Relaxed point defects in MnNi7O8 (Fm-3m)

Each is one defect in a periodic cell, named by the atoms that it adds and removes. Nearby atoms may have rearranged, and its site needn't be the most stable one. Unless it was free, the lattice is the bulk crystal's, which may come from another functional.

One Ni vacancy (Mn6Ni41O48, net moment 14 μB), relaxed in r2SCAN+U:
95
Lattice="4.2072 -8.4242 -4.2072 8.4291 4.2219 -4.2121 25.2872 4.2316 -4.2023" pbc="T T T"
O 33.686 0.016 -10.553
Ni 25.28 -2.086 -10.519
O 29.501 0.013 -10.452
Ni 31.594 0.014 -10.506
Ni 33.671 2.136 -10.519
O 29.506 -2.21 -8.507
Ni 21.065 0.085 -8.485
Mn 12.635 -4.154 -8.371
Ni 16.867 -4.195 -8.411
Mn 21.066 -4.189 -8.405
Ni 25.265 -4.189 -8.407
O 16.876 -2.129 -8.43
Ni 18.969 -2.08 -8.427
Ni 23.161 -2.075 -8.428
O 25.257 -2.128 -8.436
Ni 27.403 -2.098 -8.363
O 21.064 -2.023 -8.426
O 23.109 0.04 -8.439
Mn 25.282 0.02 -8.414
O 27.456 -0.001 -8.39
Ni 27.404 2.114 -8.401
O 29.501 2.062 -8.403
O 25.307 2.167 -8.393
O 27.356 4.23 -8.403
Mn 29.499 4.228 -8.423
O 31.641 4.252 -8.417
Ni 31.593 6.36 -8.417
Ni 29.5 -0.046 -8.344
O 12.638 -4.3 -6.437
O 16.877 -4.225 -6.35
O 21.064 0.026 -6.377
O 21.067 4.245 -6.445
Ni 8.422 -6.311 -6.311
Ni 10.54 -4.151 -6.328
Ni 14.728 -4.153 -6.321
Ni 18.973 -4.214 -6.294
O 10.373 -2.095 -6.316
O 14.905 -2.097 -6.31
Ni 16.894 -2.097 -6.31
O 18.985 -2.094 -6.309
Ni 21.068 -2.091 -6.308
O 23.15 -2.088 -6.308
Ni 10.549 -0.04 -6.306
Ni 14.737 -0.041 -6.298
O 16.879 0.024 -6.276
Ni 18.971 0.025 -6.323
Ni 23.162 0.031 -6.323
O 25.259 0.042 -6.266
O 14.757 2.115 -6.306
Ni 16.855 2.118 -6.315
O 18.952 2.13 -6.315
Ni 21.064 2.131 -6.307
O 23.175 2.135 -6.312
Ni 25.285 2.125 -6.309
O 27.391 2.126 -6.298
Ni 18.949 4.232 -6.331
Ni 23.179 4.232 -6.311
Ni 27.409 4.232 -6.29
O 23.182 6.329 -6.31
Ni 25.294 6.332 -6.314
O 27.406 6.334 -6.307
O 12.639 0.107 -6.189
O 25.29 4.218 -6.177
Ni 10.545 -2.086 -4.261
Ni 14.732 -2.085 -4.254
Mn 12.642 -0.038 -4.255
Ni 6.303 -6.329 -4.153
O 6.256 -4.232 -4.186
Mn 8.424 -4.207 -4.207
O 10.592 -4.183 -4.229
Ni 6.308 -2.113 -4.199
O 8.401 -2.063 -4.197
Ni 8.411 0.003 -4.216
O 10.464 0.025 -4.209
O 14.817 0.01 -4.191
Ni 16.87 0.006 -4.21
O 12.651 1.984 -4.193
Ni 10.535 2.116 -4.21
Ni 14.764 2.103 -4.204
O 16.863 2.076 -4.197
Ni 18.964 2.121 -4.205
O 8.42 2.248 -4.226
O 21.065 2.166 -4.213
O 10.606 4.206 -4.21
O 14.716 4.212 -4.205
O 19.001 4.233 -4.218
O 23.111 4.232 -4.219
O 12.63 -1.972 -4.11
Ni 4.216 -2.1 -2.096
O 4.222 -0.005 -2.062
Ni 6.321 0.005 -2.104
O 8.419 0.015 -2.146
O 6.313 2.117 -2.113
Ni 8.425 2.11 -2.111
O 10.537 2.115 -2.112
